Relaxed surfaces of Sc3Sb5O12 (I-43m)

Miller indices refer to the conventional cell with roughly a = 10.4 Å. A slab's termination, or an adsorbate's site, needn't be the most stable one. Unless it was free, the lattice is the bulk crystal's, which may come from another functional.

A (310) slab (96 O, 40 Sb and 24 Sc atoms), relaxed in r2SCAN with the first 72 atoms held:
160
Lattice="10.4285 0 0 -5.2143 16.4889 0 0 0 29.2552" pbc="T T F"
O 1.46 2.726 11.676
O -1.075 10.946 11.745
O 6.674 2.521 11.779
O 4.139 10.835 11.8
Sb 5.214 0.938 11.912
O 3.755 13.44 11.999
O 6.201 5.236 12.108
O -1.46 13.543 12.205
Sc 0 0.824 12.252
Sc 5.214 9.069 12.252
O 3.592 4.749 12.351
Sb 0 9.409 12.365
O 1.075 12.819 12.369
O 6.289 12.874 12.48
O 4.227 7.275 12.787
O -3.592 15.566 12.879
Sb 7.947 3.457 12.997
Sc -2.607 11.542 13.077
Sc 2.607 11.542 13.077
Sb 2.733 3.138 13.156
O 6.836 7.519 13.274
O 4.227 15.809 13.366
O 6.289 10.21 13.673
O 8.806 1.846 13.802
O 1.075 10.266 13.784
Sb 0 13.675 13.788
Sc 5.214 5.771 13.901
O -1.46 9.542 13.948
Sc 5.214 14.016 13.901
O 0.987 1.36 14.046
Sb 0 5.658 14.241
O 3.755 9.645 14.154
O 1.46 4.075 14.374
O -1.075 12.139 14.409
O 4.139 12.25 14.353
O 6.674 3.869 14.477
Sb 2.481 8.165 14.566
Sb 2.249 0 14.725
Sb 8.18 0 14.725
Sb 7.695 8.324 14.885
O 4.139 4.35 15.042
O 1.46 12.619 14.974
O -1.075 4.239 15.098
O -3.755 12.414 15.077
Sb 5.214 10.831 15.21
O -1.46 6.844 15.297
O -4.227 15.129 15.405
Sc 0 2.473 15.55
O 3.755 6.947 15.503
Sc 0 10.718 15.55
O 3.592 14.643 15.649
Sb 5.214 2.814 15.663
O 6.289 6.223 15.667
O 1.075 6.279 15.778
O 9.441 0.68 16.085
O 1.622 8.97 16.177
Sb -2.481 13.351 16.295
Sc 2.607 4.947 16.374
Sc 7.821 4.947 16.374
Sb 2.733 13.032 16.454
O 1.622 0.923 16.572
O -0.987 9.213 16.663
O 1.075 3.615 16.971
O 6.289 3.67 17.082
Sb 5.214 7.08 17.085
O -1.622 11.74 17.1
O 3.755 2.946 17.246
Sc 0 7.42 17.199
Sc 5.214 15.664 17.199
O 0.987 11.253 17.343
O 8.969 3.049 17.452
Sb 0 15.551 17.539
O 0.2 13.183 7.12
Sb 4.223 1.878 7.259
O 5.738 0.709 7.63
Sb -1.665 13.109 7.782
Sb 7.553 4.723 8.039
Sb 1.885 13.108 8.139
O 3.242 0.538 8.373
O 8.944 1.081 8.539
O 6.193 9.305 8.507
O 3.913 3.115 8.775
O -1.839 11.573 8.999
Sb 4.966 16.215 9.005
O 1.104 3.026 9.061
O 6.462 3.464 9.065
O 6.98 6.241 9.117
Sc -0.165 16.022 9.063
O 8.896 3.987 9.19
Sc 5.444 7.574 9.254
O 1.209 11.837 9.425
O -0.996 14.036 9.359
O 1.722 14.516 9.548
Sb -2.698 9.784 9.615
Sc 2.481 1.872 9.843
Sc 7.796 2.027 9.839
O 4.291 5.916 9.98
Sb 3.021 10.253 10.02
O 6.28 0.548 10.298
O 1.059 0.4 10.354
Sb 0.098 3.868 10.448
Sc 5.008 3.981 10.376
O 3.852 8.499 10.384
Sc -0.256 12.473 10.732
O 4.002 15.929 10.734
O 6.418 8.036 10.898
Sb 5.284 12.338 10.932
O -1.369 16.195 10.91
O 6.661 10.717 11.022
O 9.394 2.296 11.118
O 4.086 2.345 11.174
Sb -2.77 14.832 11.242
Sb 3.034 6.484 11.4
O 1.715 10.167 11.399
Sb 2.518 14.918 11.473
Sb 7.544 6.551 11.609
O -3.756 13.935 17.642
O 1.519 14.117 17.571
O 4.181 5.539 17.65
O -1.117 5.627 17.889
Sb 2.302 9.94 17.989
Sb -2.158 10.019 18.11
Sb 7.478 1.948 18.204
O 6.802 6.188 18.204
O -1.078 14.024 18.175
Sb 2.543 1.699 18.322
O 1.49 5.744 18.338
O 4.127 14.111 18.338
O 1.09 8.48 18.498
O -1.681 16.466 18.517
Sb 0.138 4.103 18.582
Sb 5.322 12.529 18.903
Sc 4.924 3.892 19.019
O 8.729 0.529 19.078
Sc -0.089 12.49 19.127
O -4.384 16.058 19.096
O -1.415 7.945 19.15
O 0.824 15.981 19.263
Sb 8.192 6.197 19.522
O -0.897 10.567 19.48
Sc -2.762 14.646 19.466
Sc 2.568 14.841 19.51
O 6.914 3.22 19.564
O 4.219 2.176 19.749
Sb 2.739 6.561 19.729
O 1.692 13.033 20.066
O 3.607 4.909 20.233
Sc 0.269 8.777 20.241
O 1.715 10.275 20.187
O -3.971 13.298 20.221
O 4.15 11.66 20.281
Sc 4.633 0.374 20.478
Sb 10.072 0.216 20.551
O -1.052 13.389 20.656
O 1.144 7.128 20.846
O 3.812 15.156 20.995
O -2.24 15.779 21.124
Sb 2.531 11.729 21.268
O 0.254 15.828 21.99
Sb -1.147 14.525 22.266
